Relaxed crystal structures

Ag2TcBr6 (R-3), relaxed in r2SCAN+rVV10:
{"group": "R-3", "cell": {"a": 6.855, "c": 17.681}, "sites": [["Ag", "6c", 0, 0, 0.3042], ["Tc", "3a", 0, 0, 0], ["Br", "18f", 0.0326, 0.3139, 0.0833]]}

Au2TcBr6 (I4/m), relaxed in r2SCAN+rVV10:
{"group": "I4/m", "cell": {"a": 8.131, "c": 8.189}, "sites": [["Tc", "2a", 0, 0, 0], ["Au", "4c", 0, 0.5, 0], ["Br", "8h", 0.2615, 0.1769, 0], ["Br", "4e", 0, 0, 0.2988]]}

K2TcCl6 (Fm-3m), relaxed in HSE06+D3:
{"group": "Fm-3m", "cell": {"a": 9.673}, "sites": [["K", "8c", 0.25, 0.25, 0.25], ["Tc", "4a", 0, 0, 0], ["Cl", "24e", 0.242, 0, 0]]}

TcCl4 (I4/mmm), relaxed in r2SCAN+rVV10:
{"group": "I4/mmm", "cell": {"a": 4.847, "c": 9.992}, "sites": [["Tc", "2a", 0, 0, 0], ["Cl", "4c", 0, 0.5, 0], ["Cl", "4e", 0, 0, 0.2275]]}

CdTc2Te3 (I-4m2), relaxed in r2SCAN+rVV10:
{"group": "I-4m2", "cell": {"a": 4.276, "c": 18.667}, "sites": [["Cd", "2a", 0, 0, 0], ["Tc", "4e", 0, 0, 0.3229], ["Te", "4f", 0, 0.5, 0.0983], ["Te", "2d", 0, 0.5, 0.75]]}

Au2TcI6 (R-3), relaxed in r2SCAN+rVV10:
{"group": "R-3", "cell": {"a": 7.199, "c": 19.737}, "sites": [["Au", "6c", 0, 0, 0.2537], ["Tc", "3a", 0, 0, 0], ["I", "18f", 0.0346, 0.3229, 0.0815]]}
